Relaxed crystal structures

HfNi4Cd (F-43m), relaxed in r2SCAN:
{"group": "F-43m", "cell": {"a": 6.806}, "sites": [["Hf", "4a", 0, 0, 0], ["Ni", "16e", 0.6246, 0.6246, 0.6246], ["Cd", "4c", 0.25, 0.25, 0.25]]}

LuScNi4 (F-43m), relaxed in r2SCAN:
{"group": "F-43m", "cell": {"a": 6.926}, "sites": [["Lu", "4a", 0, 0, 0], ["Ni", "16e", 0.6248, 0.6248, 0.6248], ["Sc", "4c", 0.25, 0.25, 0.25]]}

LuZrNi4 (F-43m), relaxed in r2SCAN:
{"group": "F-43m", "cell": {"a": 6.955}, "sites": [["Lu", "4a", 0, 0, 0], ["Ni", "16e", 0.6251, 0.6251, 0.6251], ["Zr", "4c", 0.25, 0.25, 0.25]]}

CeScNi4 (F-43m), relaxed in r2SCAN:
{"group": "F-43m", "cell": {"a": 7.005}, "sites": [["Ce", "4a", 0, 0, 0], ["Ni", "16e", 0.624, 0.624, 0.624], ["Sc", "4c", 0.25, 0.25, 0.25]]}

LuHfNi4 (F-43m), relaxed in r2SCAN:
{"group": "F-43m", "cell": {"a": 6.931}, "sites": [["Lu", "4a", 0, 0, 0], ["Ni", "16e", 0.6248, 0.6248, 0.6248], ["Hf", "4c", 0.25, 0.25, 0.25]]}
